Relaxed structures from a DFT study of gaseous Sn(GeH3)Cl3; name: trichloro(germyl)tin

They can include metastable forms and fragments. An ion may have rearranged or come apart. Learned potentials proposed many of the starting structures.

The neutral form of Sn(GeH3)Cl3 (3 Cl, 1 Ge, 3 H and 1 Sn atoms, singlet), relaxed in ωB97X-D3(BJ):
8
pbc="F F F"
Sn 0.7 -0.303 -0.81
Ge -0.911 0.396 1.051
H -0.063 0.812 2.25
H -1.743 1.56 0.52
H -1.782 -0.816 1.373
Cl 2.186 1.359 -1.389
Cl 1.99 -2.123 -0.235
Cl -0.377 -0.885 -2.761

The cation of Sn(GeH3)Cl3 (3 Cl, 1 Ge, 3 H and 1 Sn atoms, charge +1, doublet), relaxed in ωB97X-D3(BJ):
8
pbc="F F F"
Sn 0.835 -0.359 -0.961
Ge -0.957 0.414 1.106
H 0.095 0.742 2.152
H -1.62 1.559 0.36
H -1.695 -0.91 1.209
Cl 2.067 1.507 -1.232
Cl 1.882 -2.111 -0.01
Cl -0.607 -0.842 -2.623

The anion of Sn(GeH3)Cl3 (3 Cl, 1 Ge, 3 H and 1 Sn atoms, charge -1, doublet), relaxed in ωB97X-D3(BJ):
8
pbc="F F F"
Sn 0.616 -0.793 -0.991
Ge -0.693 0.417 0.895
H 0.227 0.885 2.04
H -1.446 1.655 0.371
H -1.752 -0.51 1.531
Cl 2.096 0.98 -1.644
Cl 2.136 -2.101 0.548
Cl -1.183 -0.533 -2.75

The neutral form of Sn(GeH3)Cl2 (2 Cl, 1 Ge, 3 H and 1 Sn atoms, doublet), relaxed in ωB97X-D3(BJ):
7
pbc="F F F"
Sn -1.059 0.143 -1.144
Ge 0.802 0.521 0.655
H 0.302 1.581 1.637
H 1.034 -0.82 1.353
H 2.063 1 -0.066
Cl -0.286 -1.63 -2.456
Cl -2.856 -0.795 0.022

The cation of Sn(GeH3)Cl2 (2 Cl, 1 Ge, 3 H and 1 Sn atoms, charge +1, singlet), relaxed in ωB97X-D3(BJ):
7
pbc="F F F"
Sn -0.877 -0.441 -0.769
Ge 0.963 0.505 0.851
H 0.158 1.5 1.668
H 1.379 -0.773 1.561
H 1.959 1.072 -0.145
Cl -0.484 -1.454 -2.736
Cl -3.098 -0.408 -0.43

The anion of Sn(GeH3)Cl2 (2 Cl, 1 Ge, 3 H and 1 Sn atoms, charge -1, singlet), relaxed in ωB97X-D3(BJ):
7
pbc="F F F"
Sn -1.16 0.392 -1.376
Ge 0.667 0.463 0.544
H 0.339 1.463 1.694
H 0.928 -0.882 1.262
H 2.076 0.935 0.07
Cl -0.113 -1.625 -2.336
Cl -2.737 -0.746 0.142
